Relaxed structures: P4/mmm CoPt(100) on Fm-3m ZrO2(110)

2 cells of CoPt(100) on 1 of ZrO2(110), with [001] along [1-10]; the film is strained by −3.2% and −4.9% in the plane and +4.5% along its normal. The learned potential PET-MAD placed the film on the substrate, for up to three pairs of terminations. DFT then relaxed up to 6 Å on each side of the interface, with the rest of the substrate held and the rest of the film rigid, and the same atoms of each slab alone.

The slab of Fm-3m ZrO2(110) alone (22 O and 11 Zr atoms), relaxed in r2SCAN+rVV10:
33
Lattice="3.5926 0 0 0 5.0807 0 0 0 32" pbc="T T F"
O 1.797 1.227 6.934
O 1.796 3.863 6.934
Zr 0.001 5.079 7.197
Zr 1.798 2.539 8.588
O 0.001 1.272 8.771
O 0.002 3.796 8.77
Zr 0 0 10.637
O 1.797 1.271 10.564
O 1.797 3.819 10.564
O 0 1.27 12.353
Zr 1.796 2.54 12.353
O 0 3.811 12.353
Zr 0 0 14.149
O 1.796 1.27 14.149
O 1.796 3.811 14.149
O 0 1.27 15.945
Zr 1.796 2.54 15.945
O 0 3.811 15.945
Zr 0 0 17.742
O 1.796 1.27 17.742
O 1.796 3.811 17.742
O 0 1.27 19.538
Zr 1.796 2.54 19.538
O 0 3.811 19.538
O 1.796 0.993 21.283
Zr 3.592 5.051 21.25
O 1.796 3.544 21.387
O 3.591 1.586 23.183
O 3.591 4.104 23.177
Zr 1.795 2.775 23.416
Zr 3.591 0.273 24.746
O 1.795 1.411 25.049
O 1.795 4.055 25.005

The strained slab of P4/mmm CoPt(100) alone (10 Co and 10 Pt atoms), relaxed in r2SCAN+rVV10:
20
Lattice="3.5926 0 0 0 5.0807 0 0 0 25.6" pbc="T T F"
Co 1.798 1.308 6.78
Co 1.798 3.848 6.78
Pt 0.001 0.027 7.945
Pt 0.001 2.567 7.945
Co 1.798 1.302 9.395
Co 1.798 3.842 9.395
Pt 0.001 0.035 10.773
Pt 0.001 2.575 10.773
Co 1.798 1.305 12.102
Co 1.798 3.845 12.102
Pt 0.001 0.035 13.498
Pt 0.001 2.575 13.498
Co 1.798 1.305 14.893
Co 1.798 3.845 14.893
Pt 0.001 0.035 16.289
Pt 0.001 2.575 16.289
Co 1.798 1.305 17.685
Co 1.798 3.845 17.685
Pt 0.001 0.035 19.08
Pt 0.001 2.575 19.08

The interface (10 Co, 22 O, 10 Pt and 11 Zr atoms), relaxed in r2SCAN+rVV10:
53
Lattice="3.5926 0 0 0 5.0807 0 0 0 46.08" pbc="T T F"
O 1.797 1.227 6.734
O 1.796 3.863 6.734
Zr 0.001 5.079 6.998
Zr 1.798 2.539 8.388
O 0.001 1.272 8.571
O 0.002 3.796 8.57
Zr 0 0 10.438
O 1.797 1.271 10.365
O 1.797 3.819 10.365
O 0 1.27 12.153
Zr 1.796 2.54 12.153
O 0 3.811 12.153
Zr 0 0 13.949
O 1.796 1.27 13.949
O 1.796 3.811 13.949
O 0 1.27 15.746
Zr 1.796 2.54 15.746
O 0 3.811 15.746
Zr 0 0 17.542
O 1.796 1.27 17.542
O 1.796 3.811 17.542
O 0 1.27 19.338
Zr 1.796 2.54 19.338
O 0 3.811 19.338
Zr 3.592 0.006 21.108
O 1.797 1.32 21.133
O 1.797 3.862 21.132
O 0 1.236 22.927
O 0.002 3.776 22.93
Zr 1.797 2.537 22.983
Zr 0.03 5.077 24.634
O 1.79 1.279 24.7
O 1.796 3.85 24.693
Pt 1.953 1.304 26.844
Pt 1.951 3.818 26.847
Co 0.153 0.021 28.171
Co 0.147 2.56 28.222
Pt 1.953 1.289 29.516
Pt 1.953 3.832 29.518
Co 0.158 0.021 30.93
Co 0.159 2.56 30.922
Pt 1.954 1.29 32.247
Pt 1.954 3.83 32.247
Co 0.158 0.02 33.643
Co 0.158 2.56 33.643
Pt 1.954 1.29 35.038
Pt 1.954 3.83 35.038
Co 0.158 0.02 36.434
Co 0.158 2.56 36.434
Pt 1.954 1.29 37.829
Pt 1.954 3.83 37.829
Co 0.158 0.02 39.225
Co 0.158 2.56 39.225

The strained slab of P4/mmm CoPt(100) alone (10 Co and 10 Pt atoms), relaxed in r2SCAN+rVV10:
20
Lattice="3.5926 0 0 0 5.0807 0 0 0 25.6" pbc="T T F"
Pt 1.996 1.285 6.644
Pt 1.996 3.826 6.644
Co 0.2 0.015 7.954
Co 0.2 2.556 7.954
Pt 1.996 1.285 9.38
Pt 1.996 3.826 9.38
Co 0.2 0.015 10.768
Co 0.2 2.555 10.768
Pt 1.996 1.285 12.102
Pt 1.996 3.826 12.102
Co 0.2 0.015 13.498
Co 0.2 2.555 13.498
Pt 1.996 1.285 14.893
Pt 1.996 3.826 14.893
Co 0.2 0.015 16.289
Co 0.2 2.555 16.289
Pt 1.996 1.285 17.685
Pt 1.996 3.826 17.685
Co 0.2 0.015 19.08
Co 0.2 2.555 19.08
